Relaxed structures from a DFT study of SiPh(OMe)3 adsorbed on β-Si3N4(0001) with 6.0 F and 6.0 NH per nm²

They can include metastable forms and reference structures, such as a clean host or a free molecule. Learned potentials proposed many of the starting structures, and made any amorphous part.

A slab (C9F9H41N60O3Si46), relaxed in r2SCAN+rVV10 with the first 60 atoms held:
168
Lattice="13.1581 0 0 -6.5791 11.3953 0 0 0 32" pbc="T T F"
H 10.907 0.976 5
H 6.859 1.361 5
H 1.971 1.461 5
H 4.328 4.775 5
H 0.28 5.159 5
H 8.55 5.26 5
H -2.251 8.573 5
H 6.859 8.957 5
H 1.971 9.058 5
H 4.546 1.866 5.36
H -0.657 2.727 5.36
H 9.268 3.005 5.359
H -2.033 5.664 5.36
H 5.922 6.525 5.36
H 2.689 6.803 5.359
H 4.546 9.463 5.36
H -0.657 10.323 5.36
H -3.89 10.602 5.359
N 8.772 0 6.197
Si 10.487 0.212 6.197
Si 7.731 1.379 6.197
Si 1.52 2.207 6.197
N -0.203 2.392 6.197
N 4.609 2.426 6.197
N 8.752 2.779 6.197
N 2.193 3.798 6.197
Si 3.908 4.011 6.197
Si 1.152 5.177 6.197
Si 8.099 6.006 6.197
N -1.97 6.225 6.197
N 6.376 6.191 6.197
N 2.173 6.577 6.197
N -4.386 7.597 6.197
Si -2.672 7.809 6.197
Si 7.731 8.975 6.197
Si 1.52 9.804 6.197
N -0.203 9.989 6.197
N 4.609 10.023 6.197
N -4.406 10.375 6.197
N 4.386 0 7.649
N 10.985 1.02 7.649
N 1.97 1.372 7.649
N 6.782 1.406 7.649
Si 5.059 1.591 7.649
Si -1.152 2.42 7.649
Si 9.251 3.586 7.649
N -2.193 3.799 7.649
N 4.406 4.818 7.649
N 0.203 5.205 7.649
N 8.549 5.171 7.649
Si -1.52 5.389 7.649
Si 5.427 6.218 7.649
Si 2.672 7.384 7.649
N 4.386 7.597 7.649
N -2.173 8.617 7.649
N 1.97 8.969 7.649
N 6.782 9.003 7.649
Si 5.059 9.188 7.649
Si -1.152 10.017 7.649
Si -3.908 11.183 7.649
N 8.771 0 9.106
Si 10.487 0.2 9.092
Si 7.737 1.385 9.092
Si 1.511 2.209 9.092
N -0.218 2.384 9.102
N 4.621 2.416 9.104
N 8.755 2.793 9.101
N 2.194 3.798 9.104
Si 3.91 3.999 9.093
Si 1.162 5.184 9.091
Si 8.089 6.011 9.091
N -1.959 6.214 9.101
N 6.36 6.186 9.104
N 2.178 6.593 9.105
N -4.386 7.598 9.104
Si -2.669 7.801 9.093
Si 7.74 8.985 9.093
Si 1.506 9.808 9.093
N -0.221 9.984 9.107
N 4.621 10.012 9.104
N -4.403 10.393 9.106
N 10.95 1.024 10.537
N 1.99 1.397 10.537
N 6.792 1.378 10.537
N 4.374 4.823 10.539
N 0.215 5.172 10.534
N 8.572 5.196 10.534
N -2.204 8.62 10.541
N 1.989 8.998 10.539
N 6.795 8.972 10.538
Si 5.073 1.585 10.57
Si -1.164 2.402 10.565
Si 9.248 3.604 10.562
Si -1.502 5.381 10.561
Si 5.417 6.204 10.571
Si 2.664 7.406 10.571
Si 5.079 9.187 10.571
Si -1.162 10.002 10.581
Si -3.916 11.195 10.581
N -2.191 3.795 10.658
N 4.386 7.598 10.675
N -2.195 11.394 10.669
N -0.146 2.359 11.941
N 4.6 2.49 11.947
N 8.705 2.745 11.936
N 6.438 6.148 11.945
N -1.976 6.277 11.936
N 2.106 6.549 11.946
N 4.61 10.097 11.946
Si 10.459 0.229 11.981
Si 7.73 1.363 11.978
Si 1.541 2.228 11.972
Si 3.885 4.024 11.982
Si 1.147 5.156 11.978
Si 8.125 6.014 11.979
Si -2.689 7.81 11.979
Si 7.737 8.95 11.98
Si 1.53 9.818 11.982
N -0.152 9.961 11.962
N -4.46 10.339 11.958
N 8.766 0.003 12.143
N 2.191 3.807 12.128
N -4.384 7.592 12.133
H 4.582 1.942 12.8
H -0.61 2.616 12.803
H 9.136 3.037 12.804
H -1.933 5.76 12.804
H 5.976 6.41 12.807
H 2.545 6.834 12.812
H 4.607 9.56 12.804
H -0.62 10.211 12.836
H -3.973 10.562 12.83
F 6.762 8.903 13.246
F 2.055 8.995 13.248
F 10.924 1.065 13.26
F 2.032 1.434 13.259
F 6.789 1.397 13.261
F 4.345 4.857 13.264
F 0.19 5.131 13.255
F 8.62 5.194 13.257
F -2.207 8.598 13.27
H -5.674 10.958 14.538
H 0.948 10.998 14.743
O -3.66 10.688 14.802
O -1.08 10.687 14.809
H 5.266 2.083 15.318
H 3.49 2.228 15.269
C 0.21 10.567 15.417
C -4.967 10.879 15.36
H 0.447 9.515 15.591
H -3.013 7.957 15.666
Si -2.373 10.791 15.81
C 4.353 2.057 15.92
H 1.571 0.4 15.953
H -5.238 10.027 15.988
H 0.257 11.109 16.367
O 4.231 0.816 16.613
H 4.396 2.854 16.661
C -2.757 8.16 16.702
C -2.413 9.462 17.088
H -3.051 6.123 17.314
C -2.78 7.125 17.628
C -2.093 9.696 18.431
H -1.835 10.7 18.75
C -2.455 7.375 18.956
C -2.113 8.661 19.357
H -2.471 6.566 19.677
H -1.864 8.857 20.394

A slab (C9F9H41N60O3Si46), relaxed in r2SCAN+rVV10 with the first 60 atoms held:
168
Lattice="13.1581 0 0 -6.5791 11.3953 0 0 0 32" pbc="T T F"
H 10.907 0.976 5
H 6.859 1.361 5
H 1.971 1.461 5
H 4.328 4.775 5
H 0.28 5.159 5
H 8.55 5.26 5
H -2.251 8.573 5
H 6.859 8.957 5
H 1.971 9.058 5
H 4.546 1.866 5.36
H -0.657 2.727 5.36
H 9.268 3.005 5.359
H -2.033 5.664 5.36
H 5.922 6.525 5.36
H 2.689 6.803 5.359
H 4.546 9.463 5.36
H -0.657 10.323 5.36
H -3.89 10.602 5.359
N 8.772 0 6.197
Si 10.487 0.212 6.197
Si 7.731 1.379 6.197
Si 1.52 2.207 6.197
N -0.203 2.392 6.197
N 4.609 2.426 6.197
N 8.752 2.779 6.197
N 2.193 3.798 6.197
Si 3.908 4.011 6.197
Si 1.152 5.177 6.197
Si 8.099 6.006 6.197
N -1.97 6.225 6.197
N 6.376 6.191 6.197
N 2.173 6.577 6.197
N -4.386 7.597 6.197
Si -2.672 7.809 6.197
Si 7.731 8.975 6.197
Si 1.52 9.804 6.197
N -0.203 9.989 6.197
N 4.609 10.023 6.197
N -4.406 10.375 6.197
N 4.386 0 7.649
N 10.985 1.02 7.649
N 1.97 1.372 7.649
N 6.782 1.406 7.649
Si 5.059 1.591 7.649
Si -1.152 2.42 7.649
Si 9.251 3.586 7.649
N -2.193 3.799 7.649
N 4.406 4.818 7.649
N 0.203 5.205 7.649
N 8.549 5.171 7.649
Si -1.52 5.389 7.649
Si 5.427 6.218 7.649
Si 2.672 7.384 7.649
N 4.386 7.597 7.649
N -2.173 8.617 7.649
N 1.97 8.969 7.649
N 6.782 9.003 7.649
Si 5.059 9.188 7.649
Si -1.152 10.017 7.649
Si -3.908 11.183 7.649
N 8.773 0.001 9.106
Si 10.489 0.203 9.093
Si 7.738 1.386 9.093
Si 1.51 2.21 9.093
N -0.219 2.387 9.104
N 4.622 2.416 9.104
N 8.755 2.794 9.104
N 2.193 3.798 9.105
Si 3.91 4 9.093
Si 1.159 5.183 9.093
Si 8.088 6.01 9.092
N -1.959 6.212 9.106
N 6.359 6.186 9.104
N 2.176 6.592 9.105
N 8.77 7.596 9.102
Si -2.671 7.796 9.086
Si 7.739 8.983 9.094
Si 1.51 9.809 9.092
N -0.217 9.987 9.104
N 4.622 10.014 9.105
N -4.406 10.393 9.104
N 10.95 1.029 10.537
N 1.993 1.397 10.538
N 6.792 1.373 10.538
N 4.373 4.825 10.538
N 0.215 5.168 10.538
N 8.57 5.196 10.536
N -2.215 8.631 10.518
N 1.996 8.998 10.537
N 6.795 8.974 10.541
Si 5.075 1.587 10.57
Si -1.163 2.408 10.57
Si 9.244 3.603 10.57
Si -1.503 5.389 10.578
Si 5.415 6.207 10.569
Si 2.665 7.403 10.569
Si 5.079 9.188 10.572
Si -1.164 10.003 10.569
Si -3.915 11.196 10.573
N 4.384 0.001 10.672
N -2.193 3.798 10.675
N 4.386 7.6 10.672
N -0.141 2.353 11.946
N 4.61 2.496 11.947
N 8.691 2.74 11.943
N 6.434 6.161 11.943
N -1.963 6.306 11.944
N 2.111 6.544 11.945
N -0.142 9.957 11.943
N 4.613 10.099 11.948
Si 10.463 0.232 11.982
Si 7.726 1.35 11.982
Si 1.546 2.22 11.98
Si 3.887 4.027 11.982
Si 1.15 5.151 11.981
Si 8.12 6.018 11.979
Si -2.695 7.827 11.959
Si 7.73 8.948 11.987
Si 1.541 9.815 11.982
N -4.466 10.341 11.952
N 8.772 -0.001 12.139
N 2.195 3.8 12.134
N -4.386 7.594 12.137
H 4.6 1.954 12.802
H -0.604 2.602 12.81
H 9.135 3.025 12.807
H 5.974 6.426 12.806
H 2.548 6.832 12.811
H 4.64 9.575 12.813
H -0.617 10.149 12.819
H -3.963 10.568 12.805
H -1.909 5.854 12.852
F 8.585 5.169 13.244
F -2.222 8.718 13.182
F 10.921 1.076 13.258
F 6.779 1.341 13.267
F 2.042 1.409 13.262
F 4.349 4.864 13.261
F 0.199 5.13 13.26
F 6.767 8.923 13.259
F 2.035 8.998 13.261
H -2.114 3.98 14.013
C -2.302 4.343 15.027
O -2.369 5.763 14.986
H 5.021 0.685 15.317
H 2.612 0.098 15.402
H 9.92 3.899 15.381
H 7.415 4.906 15.387
C -1.865 11.056 15.502
C -3.216 10.726 15.55
H -1.487 4.017 15.676
C -0.902 10.072 15.704
H 0.152 10.328 15.67
H -4.655 9.151 15.792
C -3.601 9.41 15.781
C -1.291 8.759 15.94
O 8.396 6.612 16.03
C -2.646 8.404 15.969
Si -3.136 6.634 16.142
H -0.531 7.996 16.069
C 7.563 5.494 16.296
H 6.594 5.861 16.639
H 7.989 4.849 17.072
O -2.661 5.928 17.543
C -3.078 6.424 18.807
H 8.988 6.45 18.886
H -2.691 7.432 18.979
H -2.685 5.759 19.576

A slab (C9F9H41N60O3Si46), relaxed in r2SCAN+rVV10 with the first 60 atoms held:
168
Lattice="13.1581 0 0 -6.5791 11.3953 0 0 0 32" pbc="T T F"
H 10.907 0.976 5
H 6.859 1.361 5
H 1.971 1.461 5
H 4.328 4.775 5
H 0.28 5.159 5
H 8.55 5.26 5
H -2.251 8.573 5
H 6.859 8.957 5
H 1.971 9.058 5
H 4.546 1.866 5.36
H -0.657 2.727 5.36
H 9.268 3.005 5.359
H -2.033 5.664 5.36
H 5.922 6.525 5.36
H 2.689 6.803 5.359
H 4.546 9.463 5.36
H -0.657 10.323 5.36
H -3.89 10.602 5.359
N 8.772 0 6.197
Si 10.487 0.212 6.197
Si 7.731 1.379 6.197
Si 1.52 2.207 6.197
N -0.203 2.392 6.197
N 4.609 2.426 6.197
N 8.752 2.779 6.197
N 2.193 3.798 6.197
Si 3.908 4.011 6.197
Si 1.152 5.177 6.197
Si 8.099 6.006 6.197
N -1.97 6.225 6.197
N 6.376 6.191 6.197
N 2.173 6.577 6.197
N -4.386 7.597 6.197
Si -2.672 7.809 6.197
Si 7.731 8.975 6.197
Si 1.52 9.804 6.197
N -0.203 9.989 6.197
N 4.609 10.023 6.197
N -4.406 10.375 6.197
N 4.386 0 7.649
N 10.985 1.02 7.649
N 1.97 1.372 7.649
N 6.782 1.406 7.649
Si 5.059 1.591 7.649
Si -1.152 2.42 7.649
Si 9.251 3.586 7.649
N -2.193 3.799 7.649
N 4.406 4.818 7.649
N 0.203 5.205 7.649
N 8.549 5.171 7.649
Si -1.52 5.389 7.649
Si 5.427 6.218 7.649
Si 2.672 7.384 7.649
N 4.386 7.597 7.649
N -2.173 8.617 7.649
N 1.97 8.969 7.649
N 6.782 9.003 7.649
Si 5.059 9.188 7.649
Si -1.152 10.017 7.649
Si -3.908 11.183 7.649
N 8.771 -0.001 9.104
Si 10.487 0.201 9.091
Si 7.738 1.385 9.092
Si 1.51 2.209 9.092
N -0.217 2.388 9.101
N 4.622 2.414 9.107
N 8.756 2.793 9.101
N 2.193 3.797 9.106
Si 3.911 3.997 9.092
Si 1.161 5.184 9.092
Si 8.088 6.011 9.091
N -1.956 6.216 9.103
N 6.359 6.186 9.105
N 2.177 6.593 9.104
N -4.385 7.598 9.105
Si -2.668 7.801 9.093
Si 7.739 8.984 9.093
Si 1.506 9.807 9.093
N -0.22 9.983 9.106
N 4.621 10.012 9.104
N -4.402 10.391 9.104
N 10.952 1.027 10.534
N 1.99 1.394 10.537
N 6.796 1.38 10.538
N 4.37 4.823 10.537
N 0.217 5.172 10.537
N 8.57 5.196 10.535
N -2.204 8.622 10.539
N 1.988 8.994 10.538
N 6.794 8.973 10.539
Si 5.077 1.59 10.581
Si -1.165 2.408 10.563
Si 9.248 3.605 10.562
Si -1.499 5.388 10.566
Si 5.413 6.202 10.57
Si 2.662 7.402 10.571
Si 5.077 9.186 10.571
Si -1.158 10.004 10.58
Si -3.909 11.197 10.571
N 4.388 0 10.669
N -2.191 3.802 10.66
N 4.385 7.597 10.676
N -0.149 2.367 11.937
N 8.71 2.745 11.937
N 6.433 6.148 11.946
N -1.97 6.291 11.943
N 2.11 6.539 11.946
N 4.616 10.098 11.946
N -4.456 10.334 11.947
Si 10.467 0.231 11.98
Si 7.74 1.36 11.975
Si 1.535 2.213 11.979
N 4.607 2.488 11.958
Si 3.889 4.016 11.98
Si 1.151 5.144 11.981
Si 8.119 6.012 11.979
Si -2.698 7.819 11.977
Si 7.731 8.949 11.982
Si 1.539 9.822 11.98
N -0.145 9.965 11.959
N 8.776 0.003 12.133
N 2.193 3.791 12.143
N 8.767 7.591 12.13
H 4.625 1.972 12.841
H -0.618 2.589 12.805
H 9.165 3.015 12.8
H -1.957 5.761 12.805
H 5.968 6.396 12.809
H 2.57 6.81 12.805
H 4.62 9.568 12.808
H -0.582 10.303 12.82
H -3.975 10.595 12.801
F 4.342 4.876 13.249
F 2.066 8.998 13.244
F 10.929 1.074 13.254
F 1.979 1.38 13.26
F 6.801 1.381 13.254
F 0.195 5.129 13.261
F 8.614 5.195 13.259
F -2.254 8.64 13.265
F 6.777 8.928 13.261
H -0.152 8.713 14.574
O 4.446 1.488 14.833
H 3.039 2.981 14.761
O -0.881 10.615 14.788
H 6.968 2.658 15.328
C -0.287 9.447 15.365
C 3.78 2.594 15.457
H 4.497 3.382 15.697
H -3.365 9.649 15.71
Si 5.175 0.393 15.809
H 0.686 9.688 15.801
H -4.286 11.166 15.825
H -0.934 9.02 16.137
C 7.236 2.249 16.297
H 3.272 2.28 16.373
C -3.637 10.476 16.374
H 8.814 3.671 16.602
C 6.525 1.156 16.81
O -2.477 11.147 16.863
C 8.281 2.821 17.012
H -4.183 10.082 17.229
C 6.893 0.656 18.065
C 8.637 2.304 18.252
H -0.234 11.217 18.49
C 7.942 1.222 18.779
H 9.453 2.75 18.808
H 8.215 0.822 19.748

A slab (C9F9H41N60O3Si46), relaxed in r2SCAN+rVV10 with the first 60 atoms held:
168
Lattice="13.1581 0 0 -6.5791 11.3953 0 0 0 32" pbc="T T F"
H 10.907 0.976 5
H 6.859 1.361 5
H 1.971 1.461 5
H 4.328 4.775 5
H 0.28 5.159 5
H 8.55 5.26 5
H -2.251 8.573 5
H 6.859 8.957 5
H 1.971 9.058 5
H 4.546 1.866 5.36
H -0.657 2.727 5.36
H 9.268 3.005 5.359
H -2.033 5.664 5.36
H 5.922 6.525 5.36
H 2.689 6.803 5.359
H 4.546 9.463 5.36
H -0.657 10.323 5.36
H -3.89 10.602 5.359
N 8.772 0 6.197
Si 10.487 0.212 6.197
Si 7.731 1.379 6.197
Si 1.52 2.207 6.197
N -0.203 2.392 6.197
N 4.609 2.426 6.197
N 8.752 2.779 6.197
N 2.193 3.798 6.197
Si 3.908 4.011 6.197
Si 1.152 5.177 6.197
Si 8.099 6.006 6.197
N -1.97 6.225 6.197
N 6.376 6.191 6.197
N 2.173 6.577 6.197
N -4.386 7.597 6.197
Si -2.672 7.809 6.197
Si 7.731 8.975 6.197
Si 1.52 9.804 6.197
N -0.203 9.989 6.197
N 4.609 10.023 6.197
N -4.406 10.375 6.197
N 4.386 0 7.649
N 10.985 1.02 7.649
N 1.97 1.372 7.649
N 6.782 1.406 7.649
Si 5.059 1.591 7.649
Si -1.152 2.42 7.649
Si 9.251 3.586 7.649
N -2.193 3.799 7.649
N 4.406 4.818 7.649
N 0.203 5.205 7.649
N 8.549 5.171 7.649
Si -1.52 5.389 7.649
Si 5.427 6.218 7.649
Si 2.672 7.384 7.649
N 4.386 7.597 7.649
N -2.173 8.617 7.649
N 1.97 8.969 7.649
N 6.782 9.003 7.649
Si 5.059 9.188 7.649
Si -1.152 10.017 7.649
Si -3.908 11.183 7.649
N 8.773 -0.001 9.101
Si 10.488 0.201 9.092
Si 7.739 1.384 9.088
Si 1.509 2.209 9.094
N -0.219 2.387 9.104
N 4.619 2.414 9.105
N 8.755 2.793 9.103
N 2.192 3.797 9.105
Si 3.908 3.998 9.092
Si 1.16 5.183 9.092
Si 8.088 6.009 9.092
N -1.96 6.214 9.103
N 6.359 6.185 9.105
N 2.177 6.592 9.104
N 8.771 7.597 9.105
Si -2.67 7.799 9.09
Si 7.739 8.985 9.094
Si 1.509 9.807 9.093
N -0.219 9.98 9.107
N 4.623 10.013 9.105
N -4.402 10.392 9.104
N 10.948 1.028 10.536
N 1.992 1.395 10.539
N 6.791 1.367 10.525
N 4.366 4.826 10.536
N 0.211 5.171 10.536
N 8.57 5.195 10.537
N -2.21 8.622 10.534
N 2.001 8.997 10.534
N 6.795 8.978 10.541
Si 5.076 1.586 10.572
Si -1.165 2.406 10.569
Si 9.241 3.599 10.571
Si -1.505 5.385 10.567
Si 5.413 6.202 10.57
Si 2.665 7.403 10.569
Si 5.077 9.188 10.572
Si -1.158 9.998 10.581
Si -3.91 11.197 10.573
N 10.962 3.798 10.672
N 4.387 7.598 10.676
N -2.19 11.391 10.673
N -0.145 2.356 11.944
N 4.606 2.497 11.947
N 8.68 2.742 11.943
N 6.431 6.143 11.948
N -1.973 6.293 11.943
N 2.104 6.544 11.944
N 4.616 10.101 11.947
Si 10.461 0.231 11.981
Si 7.722 1.345 11.969
Si 1.542 2.215 11.984
Si 3.882 4.024 11.98
Si 1.146 5.149 11.979
Si 8.117 6.013 11.98
Si -2.705 7.819 11.969
Si 7.731 8.955 11.984
Si 1.548 9.812 11.984
N -0.139 9.926 11.956
N -4.452 10.338 11.953
N 2.189 3.797 12.134
N 8.763 7.592 12.134
N 2.192 11.394 12.131
H 4.645 1.977 12.817
H -0.614 2.587 12.81
H 9.095 3.033 12.82
H -1.981 5.756 12.801
H 5.965 6.395 12.81
H 2.56 6.818 12.805
H 4.618 9.569 12.808
H -0.58 10.137 12.849
H -3.93 10.572 12.793
F 6.732 1.315 13.206
F -2.258 8.655 13.246
F 2.088 8.991 13.242
F 10.92 1.072 13.258
F 2.022 1.406 13.268
F 4.33 4.879 13.252
F 0.191 5.136 13.259
F 8.622 5.2 13.259
F 6.767 8.924 13.258
H -0.123 7.919 14.266
H -4.864 10.814 14.934
H -4.054 9.229 14.975
O -2.825 10.904 15.043
O -0.317 9.799 15.082
C -0.183 8.389 15.247
C -4.045 10.246 15.377
H 4.166 2.143 15.644
H 5.299 4.336 15.647
C 5.242 2.194 15.786
C 5.877 3.43 15.785
H -1.03 7.964 15.793
H 0.739 8.18 15.793
Si -1.413 10.749 15.842
C 5.974 1.01 15.935
C 7.256 3.503 15.942
H 7.754 4.465 15.926
C 7.361 1.105 16.104
C 7.998 2.338 16.11
H 7.952 0.199 16.191
H 9.075 2.391 16.232
H -4.182 10.199 16.458
O -1.807 10.093 17.29
H -0.058 9.241 18.036
C -0.858 9.926 18.332
H -0.413 10.884 18.618
H -1.374 9.506 19.195

The free adsorbate (C9H14O3Si), relaxed in r2SCAN+rVV10:
27
C9H14O3Si
Si 0.013 0.601 -0.793
C 0.13 -0.496 1.844
C 0.095 -1.536 2.766
C -0.113 -2.841 2.336
C -0.287 -3.106 0.982
C -0.25 -2.065 0.063
C -0.041 -0.742 0.477
H 0.289 0.521 2.184
H 0.23 -1.328 3.821
H -0.141 -3.651 3.054
H -0.451 -4.122 0.644
H -0.387 -2.282 -0.992
C -2.606 0.67 -1.271
O -1.284 0.582 -1.781
H -2.844 -0.192 -0.64
H -2.748 1.582 -0.684
H -3.291 0.686 -2.118
C 0.2 3.259 -0.594
O 0.121 1.996 0.054
H 1.083 3.318 -1.236
H 0.266 4.029 0.174
H -0.687 3.443 -1.207
C 2.592 0.331 -1.391
O 1.25 0.432 -1.842
H 3.237 0.266 -2.267
H 2.885 1.208 -0.804
H 2.737 -0.564 -0.778
